Relaxed structures: amorphous B40Mo31W19Ti10

A learned potential made each cell by melting and quenching, and DFT then relaxed it at 0 K.

A cell of the glass, with its volume free (40 B, 31 Mo, 10 Ti and 19 W atoms), relaxed in r2SCAN:
100
Lattice="10.618 0 0 0 10.618 0 0 0 10.618" pbc="T T T"
B 5.278 2.337 0.053
Mo 6.798 4.091 0.087
B 9.127 4.836 0.158
B 9.279 0.633 0.317
Mo 2.683 9.907 0.373
B 1.272 3.029 0.63
Mo 4.983 6.077 0.633
W 3.266 1.995 0.868
Ti 2.293 7.001 0.888
B 0.833 8.893 0.985
B 9.828 9.434 1.049
Mo 5.323 10.492 0.986
B 4.875 3.758 1.211
W 0.612 0.815 1.384
B 4.183 8.356 1.384
Mo 8.714 2.861 1.529
W 2.838 4.479 1.874
Mo 8.166 6.003 1.904
B 8.68 8.344 1.863
W 0.133 4.663 1.959
Mo 6.425 8.104 2.044
Mo 6.317 2.215 2.14
Mo 8.157 0.043 2.156
B 3.143 0.435 2.275
B 1.466 2.647 2.435
W 10.57 7.329 2.494
Ti 2.255 8.995 2.931
Mo 3.925 6.865 3.09
B 4.638 9.048 3.112
Mo 5.711 4.956 3.192
Mo 4.142 2.389 3.362
Mo 10.375 9.901 3.408
B 7.98 1.797 3.504
B 3.979 0.03 3.747
W 10.357 2.215 3.941
B 3.563 4.662 3.911
W 8.468 4.082 4.001
W 6.172 10.485 3.99
Mo 1.609 6.034 4.116
B 7.533 6.175 4.089
W 8.401 8.313 4.113
Mo 2.002 0.844 4.161
B 0.072 4.463 4.308
B 0.322 8.013 4.552
Mo 5.854 7.716 4.694
B 4.69 3.873 5.012
W 8.561 0.42 5.123
Ti 6.491 2.495 5.126
B 1.236 9.49 5.124
W 9.588 6.277 5.297
Mo 3.619 9.077 5.298
B 0.189 0.344 5.431
Ti 2.387 3.382 5.374
B 7.224 9.39 5.72
B 0.875 1.908 5.841
Mo 3.954 5.88 5.758
Mo 4.313 1.237 5.909
B 8.67 2.702 5.893
Mo 6.679 5.166 5.908
W 1.721 7.586 6.313
W 9.957 9.09 6.456
Mo 10.284 4.067 6.587
B 7.77 1.555 6.794
B 5.295 7.27 6.79
Ti 1.96 0.144 6.939
W 7.56 7.501 6.921
Mo 5.446 9.695 7.038
W 4.861 3.485 7.21
B 1.305 2.675 7.325
W 9.977 1.394 7.374
B 8.46 5.441 7.426
B 6.209 1.573 7.57
B 2.959 2.55 7.723
Mo 2.361 5.046 7.666
B 3.3 8.935 7.665
B 3.61 7.087 7.783
Mo 7.749 3.393 7.933
W 10.252 6.7 7.936
Mo 7.889 10.232 7.876
Mo 5.359 5.812 8.43
B 8.938 8.344 8.651
B 6.712 8.408 8.738
B 9.366 4.846 8.927
B 2.497 9.96 8.894
Ti 4.328 0.927 8.952
Mo 1.788 7.816 8.981
B 5.848 2.75 9.053
B 9.073 0.805 9.257
Mo 1.705 1.601 9.357
B 6.06 9.956 9.35
B 3.336 6.218 9.485
Mo 7.696 6.445 9.548
Mo 0.019 9.838 9.454
Ti 3.825 3.867 9.711
W 4.505 8.368 9.681
W 9.91 2.793 9.838
Ti 0.998 4.968 9.837
Mo 7.171 1.288 10.153
Ti 7.868 9.236 10.525
Ti 9.974 7.16 10.57

A cell of the glass, with its volume free (40 B, 31 Mo, 10 Ti and 19 W atoms), relaxed in r2SCAN:
100
Lattice="10.6368 0 0 0 10.6368 0 0 0 10.6368" pbc="T T T"
W 5.03 1.544 0.079
B 8.889 6.656 0.099
W 2.577 3.521 0.243
W 3.693 7.565 0.378
B 2.145 5.901 0.615
Mo 0.822 1.496 0.696
B 8.869 1.43 0.787
B 0.269 3.603 0.759
Mo 7.138 10.515 0.807
W 6.688 5.689 1.203
Mo 7.238 2.858 1.398
B 4.864 3.209 1.548
Mo 9.779 10.136 1.533
W 9.264 5.099 1.6
Mo 4.125 5.29 1.558
Mo 0.642 7.478 1.551
Mo 8.372 8.016 1.623
B 5.24 10.313 1.683
Mo 3.152 10.631 1.855
Mo 5.556 8.222 2.05
B 1.185 9.595 2.094
B 8.148 1.046 2.437
W 1.202 4.769 2.441
B 2.515 6.706 2.392
Mo 9.844 2.548 2.582
Mo 2.979 2.539 2.695
Mo 5.434 1.48 2.962
B 7.764 4.335 3.045
B 10.012 6.474 3.243
B 4.805 9.935 3.415
Mo 0.933 0.653 3.559
W 5.634 4.121 3.574
Ti 2.671 8.68 3.635
Mo 7.34 9.894 3.589
B 9.197 0.565 3.804
Mo 7.548 6.603 3.762
B 2.749 4.215 4.118
Mo 3.881 6.157 4.147
Ti 10.182 8.964 4.054
W 7.596 2.318 4.35
W 9.499 4.506 4.519
W 1.324 6.226 4.612
B 5.75 0.223 4.888
Ti 3.377 0.482 4.864
B 9.766 1.841 4.926
B 3.323 2.733 4.898
Ti 1.021 3.059 5.032
W 5.401 8.391 4.964
B 5.896 6.097 5.097
B 1.426 9.897 5.159
B 7.768 8.646 5.359
Mo 9.42 6.963 5.498
B 4.943 4.669 5.597
B 3.023 7.636 5.814
Mo 5.101 2.259 6.1
B 2.897 9.334 6.093
Mo 8.025 0.483 6.205
Mo 7.018 4.542 6.281
W 2.93 4.341 6.419
B 2.646 2.099 6.505
W 0.842 8.263 6.525
Ti 0.361 0.66 6.561
Mo 9.218 2.987 6.914
B 8.956 5.386 6.856
W 4.616 6.489 6.921
W 7.206 7.135 6.936
B 2.29 6.451 6.975
Mo 0.468 5.083 7.095
B 5.002 4.27 7.377
Mo 5.15 9.378 7.379
Ti 8.984 9.126 7.501
B 9.867 6.87 7.748
Mo 2.94 0.335 7.828
B 5.053 0.91 8.339
W 2.802 8.279 8.29
B 0.747 9.781 8.329
B 8.344 1.632 8.356
W 1.141 2.817 8.415
B 1.08 6.764 8.391
Ti 6.533 2.872 8.523
W 3.828 2.802 8.561
Mo 6.975 10.62 8.732
Ti 2.949 5.526 9.033
Mo 8.382 5.489 9.001
B 4.812 7.601 8.96
B 1.236 0.72 9.08
Mo 5.726 5.523 9.169
Mo 9.787 0.374 9.455
Mo 10.175 8.099 9.615
W 9.252 3.147 9.924
Mo 6.931 7.87 9.868
Ti 0.29 5.379 10.049
B 7.713 1.564 10.063
B 1.646 7.218 10.066
B 8.465 9.368 10.077
Ti 4.571 9.726 10.071
B 2.776 1.122 10.178
B 7.188 4.183 10.299
Mo 1.694 9.616 10.429
B 5.329 3.791 10.581

A cell of the glass, with its volume free (40 B, 31 Mo, 10 Ti and 19 W atoms), relaxed in r2SCAN:
100
Lattice="10.6439 0 0 0 10.6439 0 0 0 10.6439" pbc="T T T"
W 3.948 9.713 0.032
Mo 1.321 10.578 0.288
B 7.934 5.019 0.376
B 6.345 5.875 0.355
B 3.777 7.355 0.367
B 2.981 1.52 0.654
B 7.722 2.006 0.681
W 2.029 5.839 0.756
Mo 10.452 7.985 0.811
Mo 5.229 1.169 1.048
B 8.302 8.731 1.04
Mo 6.101 3.805 1.152
B 0.795 4.133 1.41
Mo 9.259 3.438 1.526
W 9.338 0.261 1.752
Mo 3.381 3.547 1.835
W 2.534 8.497 1.841
Mo 4.693 6.21 1.982
Ti 0.933 1.915 2.066
Ti 7.598 6.536 2.103
Mo 6.68 9.561 2.228
B 4.564 9.923 2.217
B 0.642 9.651 2.36
Mo 2.957 0.497 2.814
Mo 10.101 5.781 2.784
B 5.068 2.484 2.932
B 0.58 7.775 2.935
Mo 7.287 2.047 2.961
W 2.187 6.435 3.443
Mo 9.309 8.614 3.398
B 8.373 4.228 3.492
B 10.637 10.635 3.629
B 8.149 0.029 3.708
Mo 1.094 4.067 3.67
B 3.508 4.741 3.718
B 5.997 6.92 3.807
Ti 4.268 8.542 3.933
Ti 5.787 4.606 3.994
Mo 9.652 2.021 4.135
Mo 5.443 0.438 4.229
B 4.259 6.258 4.235
W 3.36 2.602 4.473
W 1.589 9.15 4.456
B 5.67 2.535 4.565
Mo 7.076 8.817 4.725
B 9.674 4.424 4.875
Mo 8.003 6.135 4.911
B 7.828 0.973 5.125
W 1.199 1.104 5.188
B 2.883 7.193 5.379
W 7.603 3.34 5.462
Ti 0.315 6.684 5.521
B 8.994 7.988 5.717
Ti 9.58 10.141 5.671
B 5.253 9.379 5.915
Ti 3.221 4.764 6.005
Mo 5.276 7.03 5.997
W 3.512 0.212 6.075
B 3.535 8.623 6.081
W 0.806 3.503 6.236
B 2.757 2.294 6.711
Mo 5.051 2.69 6.683
W 6.548 0.52 6.917
B 8.85 6.758 6.851
W 9.303 1.94 6.953
Ti 1.458 8.968 7.082
Mo 9.402 4.802 7.298
Mo 7.241 8.226 7.301
Mo 6.265 4.895 7.498
B 7.27 2.743 7.557
W 3.219 6.79 7.594
Mo 1.088 1.104 7.928
B 2.18 3.244 8.047
W 4.501 9.25 8.058
Mo 8.988 10.153 8.256
Mo 1.323 5.294 8.444
B 5.451 6.971 8.353
Mo 10.055 7.674 8.365
B 0.057 3.185 8.471
B 7.912 1.472 8.611
B 6.645 9.757 8.696
W 3.593 1.373 8.866
B 2.345 10.058 8.923
B 0.513 9.747 9.019
Ti 7.831 6.385 9.227
W 5.981 2.494 9.334
B 5.503 0.226 9.398
W 8.462 3.541 9.42
B 4.239 7.559 9.427
Ti 4.253 5.19 9.746
W 1.974 7.909 9.663
B 6.554 4.642 9.784
Mo 9.89 1.464 9.947
B 8.548 8.488 9.943
Mo 1.648 3.078 10.201
Mo 6.213 8.092 10.342
B 9.755 9.782 10.308
Mo 7.475 10.635 10.45
B 4.042 2.817 10.538
Mo 10.234 5.566 10.512

A cell of the glass, with its volume free (40 B, 31 Mo, 10 Ti and 19 W atoms), relaxed in r2SCAN:
100
Lattice="10.6361 0 0 0 10.6361 0 0 0 10.6361" pbc="T T T"
B 1.799 0.931 -0.001
W 6.881 3.956 0.102
Mo 8.558 6.214 0.106
B 1.345 2.7 0.167
B 5.135 0.534 0.463
B 10.308 7.79 0.521
B 2.091 5.854 0.64
Mo 10.245 1.098 0.674
W 4.066 7.224 0.792
B 5.573 2.201 0.885
B 5.632 5.571 1.029
Ti 6.696 7.596 1.107
B 6.817 9.955 1.126
B 2.694 3.495 1.281
B 1.615 10.354 1.313
B 8.963 4.487 1.459
B 8.24 0.228 1.629
W 1.764 8.017 1.575
B 8.975 7.583 1.828
Mo 3.389 1.302 1.858
W 0.01 5.926 1.88
Mo 4.903 9.314 2.076
Ti 10.316 9.535 2.13
W 8.052 2.65 2.226
W 0.639 3.129 2.297
Ti 5.137 3.769 2.445
B 1.162 0.729 2.606
Mo 2.823 5.337 2.641
B 5.165 6.196 2.588
Mo 6.07 0.906 2.807
Mo 7.55 5.672 2.848
B 10.283 1.221 3.002
W 7.783 9.073 3.047
B 2.901 3.155 3.089
B 9.44 4.307 3.208
B 8.663 0.585 3.293
B 6.054 7.425 3.485
Ti 2.678 10.014 3.574
B 1.043 8.469 3.692
B 4.206 2.092 3.874
B 1.464 6.739 3.864
W 3.68 7.661 3.883
Mo 9.88 7.244 4.153
Mo 9.435 2.426 4.52
Mo 0.853 4.568 4.538
Ti 1.691 1.796 4.605
W 5.671 9.25 4.735
Mo 10.445 10.222 4.661
Mo 6.328 3.02 4.772
Ti 5.126 5.685 4.908
B 8.534 8.953 5.118
W 7.56 0.461 5.224
Mo 3.51 3.758 5.244
B 2.611 6.037 5.152
Mo 8.926 4.907 5.358
Mo 7.378 6.992 5.516
B 3.651 9.244 5.622
Mo 4.502 0.781 5.658
Mo 1.649 8.27 5.751
B 2.377 10.53 5.803
B 6.857 4.724 6.231
B 9.486 0.993 6.424
B 7.292 9.06 6.362
B 6.119 1.696 6.8
B 2.05 4.28 6.84
W 0.609 6.05 6.774
B 9.185 6.699 6.812
W 8.069 2.73 6.882
Mo 0.093 3.028 6.997
Mo 9.499 9.162 7.133
B 6.029 5.98 7.177
Mo 5.277 8.245 7.179
W 0.805 0.271 7.293
Ti 2.708 2.052 7.307
Mo 3.599 6.121 7.413
Mo 5.545 3.741 7.833
Mo 3.067 9.441 7.818
B 0.936 8.453 7.86
W 7.226 10.613 7.919
B 3.413 4.037 8.059
Ti 8.134 5.076 8.162
Mo 7.621 7.707 8.277
W 4.822 0.691 8.516
W 9.363 1.066 8.745
Mo 10.073 7.106 8.92
B 2.326 0.586 8.999
B 7.721 2.885 9.025
Mo 1.476 4.315 9
B 0.877 2.024 9.051
B 4.054 7.806 9.179
Mo 5.809 6.29 9.424
Mo 1.966 7.123 9.484
W 0.651 9.592 9.841
Mo 5.766 9.252 9.879
Mo 3.515 2.307 10.046
Ti 9.724 3.433 10.171
Mo 3.856 4.835 10.318
W 7.282 1.187 10.497
Ti 8.634 9.275 10.475
W 3.281 9.743 10.544

A cell of the glass, with its volume free (40 B, 31 Mo, 10 Ti and 19 W atoms), relaxed in r2SCAN:
100
Lattice="10.6662 0 0 0 10.6662 0 0 0 10.6662" pbc="T T T"
Mo 5.695 2.998 0.079
Mo 2.899 1.603 0.166
Mo 7.737 0.6 0.261
Ti 3.444 6.989 0.284
B 9.935 0.522 0.416
W 2.966 4.252 0.417
Mo 6.894 7.226 0.514
B 4.96 8.707 0.541
B 7.76 2.724 0.689
Ti 1.046 8.501 0.681
Mo 4.875 0.367 1.024
B 10.004 4.572 1.092
W 9.483 6.774 1.095
B 0.995 4.466 1.519
Mo 1.037 0.237 1.613
Mo 5.196 5.35 1.783
Mo 9.554 2.365 1.933
W 7.76 4.639 1.884
B 5.068 7.609 2.014
W 6.549 9.477 1.952
W 3.241 9.088 2.245
Mo 4.317 2.807 2.325
B 3.064 0.866 2.395
Ti 1.554 6.522 2.433
Ti 9.255 9.984 2.378
Ti 6.94 1.691 2.627
Mo 1.592 2.686 2.725
Mo 7.898 7.494 3.128
B 10.214 7.705 3.12
B 0.906 8.864 3.055
B 6.203 3.907 3.25
Mo 10.252 5.031 3.342
B 10.515 0.921 3.436
Mo 4.662 0.139 3.817
B 4.636 4.527 3.835
B 3.239 1.757 3.933
Mo 3.662 6.648 3.913
B 8.901 1.157 4.029
Mo 1.778 0.067 4.219
B 3.367 3.415 4.284
Mo 5.424 8.339 4.291
Mo 8.149 3.532 4.482
B 1.444 5.838 4.671
W 7.2 10.405 4.735
Mo 5.501 2.489 4.821
W 6.434 5.669 4.774
B 3.307 9.131 4.795
Mo 10.665 2.529 4.919
Mo 9.7 9.428 4.901
B 7.516 8.111 5.189
Mo 1.284 7.96 5.311
B 9.962 4.51 5.46
Mo 9.045 6.455 5.486
B 0.52 0.654 5.987
W 3.999 4.664 6.02
B 2.499 6.268 5.981
W 2.853 2.029 6.054
B 6.536 1.294 6.374
B 6.167 7.627 6.381
Mo 8.799 1.196 6.513
B 7.052 2.96 6.472
W 3.885 7.91 6.717
B 5.503 6.09 6.823
B 10.257 7.684 6.833
W 2.163 10.088 6.919
B 5.305 2.723 6.961
B 7.281 6.262 6.999
Ti 4.661 0.321 7.098
Mo 0.64 5.348 7.073
Mo 8.869 3.94 7.244
B 2.292 3.83 7.286
Mo 7.992 8.568 7.304
B 5.811 9.079 7.285
B 6.853 10.524 7.27
Mo 10.294 9.942 7.5
W 0.818 2.12 7.731
W 6.21 4.538 8.206
Mo 1.266 7.829 8.443
B 2.901 0.927 8.494
W 3.191 5.634 8.473
Mo 9.13 6.492 8.524
B 8.148 10.6 8.491
Ti 6.731 1.835 8.557
W 3.888 2.957 8.613
B 10.48 3.961 8.801
B 3.452 7.676 8.838
B 1.639 3.978 8.883
Ti 5.737 7.226 8.864
Ti 9.388 1.726 9.231
B 4.672 0.945 9.402
W 0.989 0.059 9.546
Mo 6.17 9.809 9.467
W 3.417 9.625 9.661
B 10.397 7.507 9.942
W 8.563 4.345 10.018
B 4.786 5.077 10.001
W 0.736 5.595 10.14
Ti 8.979 9.121 10.101
B 6.465 5.16 10.437
Mo 0.575 2.804 10.647

A cell of the glass, with its volume free (40 B, 31 Mo, 10 Ti and 19 W atoms), relaxed in r2SCAN:
100
Lattice="10.6352 0 0 0 10.6352 0 0 0 10.6352" pbc="T T T"
B 5.207 3.743 0.063
B 9.143 0.224 0.249
W 2.764 8.307 0.191
B 0.238 7.904 0.297
W 0.746 10.181 0.259
B 10.28 1.566 0.377
Mo 7.056 4.979 0.422
B 4.684 5.459 0.516
Mo 2.996 3.777 0.647
B 5.829 0.965 0.714
Mo 3.252 0.651 0.923
Mo 8.162 2.155 1.069
Mo 0.795 5.66 1.075
W 8.788 7.302 1.083
B 4.774 2.359 1.193
Mo 7.471 9.899 1.333
B 8.926 4.992 1.567
Mo 5.816 7.391 1.612
Mo 1.184 2.176 1.754
W 5.261 4.237 2.33
Mo 3.126 6.193 2.265
Mo 5.026 9.902 2.39
Mo 9.947 0.49 2.456
W 0.537 8.101 2.525
B 7.635 3.794 2.576
B 9.874 6.082 2.613
B 2.048 4.107 2.742
Mo 6.284 1.723 2.811
W 10.024 3.7 2.939
B 7.559 8.301 2.873
B 9.159 9.006 2.89
W 2.336 10.041 3.028
Mo 3.397 2.171 3.239
B 4.188 7.924 3.238
Ti 7.683 5.994 3.33
B 8.421 2.128 3.533
B 1.123 1.042 3.829
Mo 0.914 5.614 3.964
B 1.333 2.897 4.054
W 7.802 10.47 4.086
B 6.643 3.941 4.159
Mo 5.081 5.908 4.253
B 8.467 8.24 4.418
B 5.17 3.045 4.455
Mo 6.091 8.314 4.541
B 3.931 9.192 4.491
W 4.888 0.467 4.723
W 2.37 7.642 4.672
Ti 10.582 9.7 4.808
W 3.102 4.259 4.921
Mo 10.052 1.665 5.108
Mo 8.61 4.425 5.146
Mo 7.034 1.977 5.613
W 10.164 7.149 5.634
Ti 2.271 1.169 5.761
B 4.422 2.45 5.942
B 6.508 10.118 5.927
Ti 0.6 3.976 6.043
Ti 7.497 6.713 6.127
B 4.934 9.288 6.171
W 5.754 4.397 6.373
B 1.238 8.468 6.52
Mo 4.559 6.904 6.676
Mo 2.114 6.223 6.847
W 8.525 10.281 6.855
B 10.254 8.846 7.094
B 0.472 2.015 7.235
W 8.909 3.158 7.319
Mo 5.229 0.628 7.452
Mo 2.764 3.147 7.468
B 8.815 7.932 7.478
B 7.535 4.982 7.601
B 7.594 1.421 7.712
B 4.966 2.88 7.666
Mo 9.804 5.641 7.784
W 6.553 8.704 7.804
Ti 3.345 8.972 7.767
W 0.879 10.47 7.806
B 6.124 5.996 7.957
B 2.988 0.679 8.08
B 0.354 3.379 8.291
Mo 1.038 7.924 8.799
Mo 4.282 4.812 8.875
B 3.022 6.823 8.943
W 9.579 1.288 8.969
Ti 6.776 2.931 9.121
B 8.245 4.526 9.057
W 1.451 5.092 9.131
Mo 7.917 6.686 9.149
Mo 9.256 9.044 9.444
Mo 7.161 0.252 9.511
B 2.576 10.347 9.515
Ti 1.588 1.933 9.613
Mo 4.364 1.903 9.599
Ti 5.131 7.154 9.616
B 10.238 6.582 9.932
B 7.025 8.527 10.243
Mo 4.959 9.702 10.182
Ti 9.877 3.828 10.318
B 3.071 6.005 10.563
